Relaxed surfaces of MoGa2 (Cmcm)

Miller indices refer to the conventional cell with roughly a = 3.6 Å, b = 13.6 Å, c = 3.6 Å. A slab's termination, or an adsorbate's site, needn't be the most stable one. Unless it was free, the lattice is the bulk crystal's, which may come from another functional.

A (010) slab (8 Ga and 4 Mo atoms), relaxed in RPBE:
12
Lattice="3.6849 0 0 0 3.702 0 0 0 26.6167" pbc="T T F"
Ga 0 2.777 7.266
Mo 1.842 0.926 7.798
Ga 0 0.926 9.815
Ga 1.842 2.777 9.832
Mo 0 2.777 11.939
Ga 1.842 0.926 12.382
Ga 1.842 2.777 14.235
Mo 0 0.926 14.678
Ga 1.842 0.926 16.785
Ga 0 2.777 16.801
Mo 1.842 2.777 18.819
Ga 0 0.926 19.351

A (010) slab with H added as an adsorbate (16 Ga, 1 H and 8 Mo atoms), relaxed in RPBE with the first 16 atoms held:
25
Lattice="3.6849 3.702 0 -3.6849 3.702 0 0 0 26.6167" pbc="T T F"
Ga 0 2.777 6.016
Ga 0 6.479 6.016
Mo -1.842 4.628 6.548
Mo 1.842 4.628 6.548
Ga 0 0.926 8.565
Ga -1.842 2.777 8.582
Ga 1.842 2.777 8.582
Ga 0 4.628 8.565
Mo 0 2.777 10.689
Mo 0 6.479 10.689
Ga -1.842 4.628 11.132
Ga 1.842 4.628 11.132
Ga -1.842 2.777 12.985
Ga 1.842 2.777 12.985
Mo 0 0.926 13.428
Mo 0 4.628 13.428
Ga -0.004 2.776 15.57
Ga -1.842 4.625 15.558
Ga 1.843 4.63 15.558
Ga 0.004 6.478 15.571
Mo -1.841 2.777 17.555
Mo 1.842 2.777 17.625
Ga 0 0.925 18.146
Ga 0 4.629 18.146
H 1.843 2.779 19.375

A (010) slab with H added as an adsorbate (16 Ga, 1 H and 8 Mo atoms), relaxed in RPBE with the first 16 atoms held:
25
Lattice="3.6849 3.702 0 -3.6849 3.702 0 0 0 26.6167" pbc="T T F"
Ga 0 2.777 6.016
Ga 0 6.479 6.016
Mo -1.842 4.628 6.548
Mo 1.842 4.628 6.548
Ga 0 0.926 8.565
Ga -1.842 2.777 8.582
Ga 1.842 2.777 8.582
Ga 0 4.628 8.565
Mo 0 2.777 10.689
Mo 0 6.479 10.689
Ga -1.842 4.628 11.132
Ga 1.842 4.628 11.132
Ga -1.842 2.777 12.985
Ga 1.842 2.777 12.985
Mo 0 0.926 13.428
Mo 0 4.628 13.428
Ga 0 2.776 15.519
Ga -1.843 4.627 15.524
Ga 1.843 4.627 15.524
Ga 0 6.478 15.531
Mo -1.759 2.776 17.582
Mo 1.759 2.776 17.582
Ga 0 0.778 18.148
Ga 0 4.777 18.153
H 0 2.779 18.588
